Relaxed crystal structures

CsYMo2O8 (P2/c), relaxed in HSE06:
{"group": "P2/c", "cell": {"a": 9.758, "b": 5.027, "c": 8.127, "beta": 93.27}, "sites": [["Cs", "2e", 0, 0.0738, 0.25], ["Y", "2f", 0.5, -0.0015, 0.25], ["Mo", "4g", 0.3087, 0.476, 0.4867], ["O", "4g", 0.1463, 0.3956, 0.9735], ["O", "4g", 0.3206, 0.2596, 0.317], ["O", "4g", 0.3212, 0.2656, 0.6605], ["O", "4g", 0.4312, 0.251, 0.9955]]}

CsAlMo2O8 (P-3m1), relaxed in HSE06:
{"group": "P-3m1", "cell": {"a": 5.562, "c": 8.355}, "sites": [["Cs", "1b", 0, 0, 0.5], ["Al", "1a", 0, 0, 0], ["Mo", "2d", "1/3", "2/3", 0.1973], ["O", "2d", "1/3", "2/3", 0.4022], ["O", "6i", 0.1592, 0.8408, 0.1325]]}

MgMoO4 (P2/c), relaxed in HSE06:
{"group": "P2/c", "cell": {"a": 4.692, "b": 5.699, "c": 4.87, "beta": 90.16}, "sites": [["Mg", "2f", 0.5, 0.6798, 0.25], ["Mo", "2e", 0, 0.1884, 0.25], ["O", "4g", 0.2145, 0.8934, 0.4422], ["O", "4g", 0.2544, 0.3758, 0.4008]]}

KMoO3F (P-6m2), relaxed in HSE06:
{"group": "P-6m2", "cell": {"a": 6.424, "c": 4.078}, "sites": [["K", "1a", 0, 0, 0], ["Mo", "1d", "1/3", "2/3", 0.5], ["O", "3k", 0.1783, 0.8217, 0.5], ["F", "1c", "1/3", "2/3", 0]]}

LaMoBO6 (P21), relaxed in HSE06:
{"group": "P2_1", "cell": {"a": 10.315, "b": 4.159, "c": 5.985, "beta": 115.94}, "sites": [["La", "2a", 0.1983, 0.736, 0.5622], ["B", "2a", 0.0046, 0.1562, 0.1184], ["Mo", "2a", 0.356, 0.3249, 0.1409], ["O", "2a", 0.0068, 0.2545, 0.3308], ["O", "2a", 0.029, 0.8311, 0.0967], ["O", "2a", 0.2686, 0.2458, 0.3324], ["O", "2a", 0.2579, 0.2374, 0.8119], ["O", "2a", 0.5396, 0.2386, 0.2796], ["O", "2a", 0.3408, 0.7401, 0.111]]}

KMoO3F (P21/m), relaxed in HSE06:
{"group": "P2_1/m", "cell": {"a": 6.988, "b": 3.727, "c": 7.839, "beta": 107.39}, "sites": [["K", "2e", 0.0929, 0.25, 0.239], ["Mo", "2e", 0.3995, 0.25, 0.81], ["O", "2e", 0.2189, 0.25, 0.6105], ["O", "2e", 0.583, 0.25, 0.1133], ["O", "2e", 0.6127, 0.25, 0.7483], ["F", "2e", 0.1687, 0.25, 0.9282]]}

NaMoO3F (P21/m), relaxed in HSE06:
{"group": "P2_1/m", "cell": {"a": 6.577, "b": 3.671, "c": 7.274, "beta": 110.49}, "sites": [["Na", "2e", 0.601, 0.75, 0.205], ["Mo", "2e", 0.1068, 0.25, 0.2161], ["O", "2e", 0.9069, 0.25, 0.8705], ["O", "2e", 0.2874, 0.25, 0.4462], ["O", "2e", 0.865, 0.25, 0.2525], ["F", "2e", 0.3654, 0.25, 0.1053]]}

LiMoO3F (P21/m), relaxed in HSE06:
{"group": "P2_1/m", "cell": {"a": 6.374, "b": 3.636, "c": 6.614, "beta": 112.71}, "sites": [["Li", "2e", 0.5718, 0.75, 0.176], ["Mo", "2e", 0.125, 0.25, 0.2406], ["O", "2e", 0.8879, 0.25, 0.8592], ["O", "2e", 0.3241, 0.25, 0.4972], ["O", "2e", 0.8799, 0.25, 0.2808], ["F", "2e", 0.3895, 0.25, 0.1006]]}

LiMoO3F (C2/m), relaxed in HSE06:
{"group": "C2/m", "cell": {"a": 12.766, "b": 3.661, "c": 6.877, "beta": 107.16}, "sites": [["Li", "4i", 0.4027, 0.5, 0.7955], ["Mo", "4i", 0.182, 0, 0.7815], ["O", "4i", 0.2763, 0, 0.1456], ["O", "4i", 0.1343, 0, 0.5271], ["O", "4i", 0.0658, 0, 0.8561], ["F", "4i", 0.3469, 0, 0.7913]]}

NaMoO3F (C2/m), relaxed in HSE06:
{"group": "C2/m", "cell": {"a": 14.207, "b": 3.698, "c": 7.35, "beta": 109.77}, "sites": [["Na", "4i", 0.4009, 0.5, 0.7735], ["Mo", "4i", 0.1773, 0, 0.801], ["O", "4i", 0.2846, 0, 0.1326], ["O", "4i", 0.1215, 0, 0.56], ["O", "4i", 0.0773, 0, 0.881], ["F", "4i", 0.3177, 0, 0.7736]]}

NaMoO3F (Pnma), relaxed in HSE06:
{"group": "Pnma", "cell": {"a": 13.763, "b": 3.684, "c": 6.582}, "sites": [["Na", "4c", 0.1014, 0.75, 0.5188], ["Mo", "4c", 0.1068, 0.25, 0.0124], ["O", "4c", 0.9342, 0.25, 0.9628], ["O", "4c", 0.224, 0.25, 0.0843], ["O", "4c", 0.1149, 0.25, 0.7548], ["F", "4c", 0.0589, 0.25, 0.3178]]}

NaMoO3F (Pc), relaxed in HSE06:
{"group": "Pc", "cell": {"a": 5.18, "b": 6.095, "c": 5.079, "beta": 89.42}, "sites": [["Na", "2a", 0.5, 0.6715, 0.25], ["Mo", "2a", 0.0213, 0.152, 0.2716], ["O", "2a", 0.1874, 0.9086, 0.4223], ["O", "2a", 0.7899, 0.8822, 0.0238], ["O", "2a", 0.222, 0.3545, 0.3707], ["F", "2a", 0.7764, 0.3408, 0.0847]]}
